Relaxed crystal structures

FePdP (P-62m), relaxed in r2SCAN:
{"group": "P-62m", "cell": {"a": 6.013, "c": 3.666}, "sites": [["Fe", "3f", 0.2503, 0, 0], ["Pd", "3g", 0.5915, 0, 0.5], ["P", "2c", "1/3", "2/3", 0], ["P", "1b", 0, 0, 0.5]]}

FeNiP (P-62m), relaxed in r2SCAN:
{"group": "P-62m", "cell": {"a": 5.809, "c": 3.375}, "sites": [["Fe", "3f", 0.2574, 0, 0], ["Ni", "3g", 0.5972, 0, 0.5], ["P", "2c", "1/3", "2/3", 0], ["P", "1b", 0, 0, 0.5]]}

FeRuP (P-62m), relaxed in r2SCAN:
{"group": "P-62m", "cell": {"a": 5.704, "c": 3.755}, "sites": [["Fe", "3f", 0.2518, 0, 0], ["Ru", "3g", 0.5873, 0, 0.5], ["P", "2c", "1/3", "2/3", 0], ["P", "1b", 0, 0, 0.5]]}

Fe6Ge2P (P-62m), relaxed in r2SCAN:
{"group": "P-62m", "cell": {"a": 6.357, "c": 3.08}, "sites": [["Fe", "3f", 0.2516, 0, 0], ["Fe", "3g", 0.6124, 0, 0.5], ["Ge", "2c", "1/3", "2/3", 0], ["P", "1b", 0, 0, 0.5]]}

Fe6Si2P (P-62m), relaxed in r2SCAN:
{"group": "P-62m", "cell": {"a": 6.229, "c": 3.028}, "sites": [["Fe", "3f", 0.2586, 0, 0], ["Fe", "3g", 0.6053, 0, 0.5], ["Si", "2c", "1/3", "2/3", 0], ["P", "1b", 0, 0, 0.5]]}

FeRuP (P-62m), relaxed in r2SCAN:
{"group": "P-62m", "cell": {"a": 6.142, "c": 3.522}, "sites": [["Ru", "3f", 0.2667, 0, 0], ["Fe", "3g", 0.5979, 0, 0.5], ["P", "2c", "1/3", "2/3", 0], ["P", "1b", 0, 0, 0.5]]}
